Relaxed crystal structures

BaCe(BO3)2 (R-3), relaxed in r2SCAN:
{"group": "R-3", "cell": {"a": 5.276, "c": 18.009}, "sites": [["Ba", "3a", 0, 0, 0], ["Ce", "3b", 0, 0, 0.5], ["B", "6c", 0, 0, 0.2413], ["O", "18f", 0.225, -0.0609, 0.2423]]}
